Relaxed surfaces of TlHoTe2 (R-3m)

Miller indices refer to the conventional cell with roughly a = 4.4 Å, c = 24.4 Å. A slab's termination, or an adsorbate's site, needn't be the most stable one. Unless it was free, the lattice is the bulk crystal's, which may come from another functional.

A (0001) slab (4 Ho, 8 Te and 4 Tl atoms), relaxed in r2SCAN+rVV10:
16
Lattice="4.3827 0 0 0 7.591 0 0 0 31.5238" pbc="T T F"
Tl 0 0.052 8.052
Te 0 2.564 9.972
Te 2.191 6.299 9.974
Ho 2.191 1.284 11.673
Ho 0 5.041 11.749
Te 0 7.59 13.428
Te 2.191 3.795 13.461
Tl 2.191 6.352 15.711
Tl 0 2.505 15.813
Te 2.191 1.266 18.096
Te 0 5.062 18.063
Ho 2.191 3.816 19.775
Ho 0 7.572 19.851
Te 0 2.557 21.55
Te 2.191 6.292 21.552
Tl 2.191 1.213 23.472

A (0001) slab (2 Ho, 4 Te and 2 Tl atoms), relaxed in r2SCAN+rVV10 with the first 3 atoms held:
8
Lattice="4.3827 0 0 -2.1913 3.7955 0 0 0 29.2104" pbc="T T F"
Tl 0 0 13.448
Te 0 2.53 15.762
Ho 2.191 1.265 17.494
Te 0 0 7.977
Ho 0 2.53 9.551
Te 2.191 1.265 11.432
Te 0 0 19.334
Tl 0 2.53 21.435

A (10-17) slab (12 Ho, 24 Te and 12 Tl atoms), relaxed in r2SCAN+rVV10:
48
Lattice="8.7653 0 0 -2.1913 11.9963 0 0 0 30.7012" pbc="T T F"
Tl 6.571 11.625 7.89
Te 0.004 9.385 8.527
Te 4.381 9.379 8.526
Ho 2.188 7.366 9.234
Ho 6.579 7.39 9.25
Te 0.004 5.3 9.301
Te 4.38 5.306 9.31
Tl 2.218 2.892 10.214
Tl 6.548 2.881 10.251
Te 0 0.327 11.074
Te 4.383 0.321 11.052
Ho 0.017 10.259 11.488
Ho 4.366 10.257 11.484
Te 2.191 8.133 12.044
Te 6.575 8.155 12.059
Tl -0.008 5.602 12.677
Tl 4.391 5.608 12.689
Te 2.186 3.109 13.617
Te 6.579 3.11 13.635
Ho 4.387 0.994 14.036
Ho -0.004 0.999 14.092
Te -0.001 10.904 14.483
Te 4.384 10.9 14.482
Tl 2.187 8.4 15.349
Tl 6.579 8.412 15.352
Te 0.001 5.908 16.218
Te 4.381 5.912 16.219
Ho 2.195 3.816 16.609
Ho 6.57 3.822 16.665
Te 0.005 1.707 17.084
Te 4.377 1.706 17.066
Tl 0.008 11.21 18.024
Tl 4.374 11.204 18.012
Te 2.19 8.657 18.642
Te 6.574 8.679 18.657
Ho -0.017 6.553 19.213
Ho 4.399 6.555 19.217
Te 2.191 4.488 19.627
Te 6.573 4.494 19.649
Tl 4.409 1.935 20.45
Tl -0.026 1.924 20.487
Te -0.004 11.512 21.4
Te 4.386 11.506 21.391
Ho 2.186 9.422 21.451
Ho 6.578 9.446 21.467
Te -0.004 7.427 22.174
Te 4.385 7.433 22.176
Tl 2.194 5.187 22.812
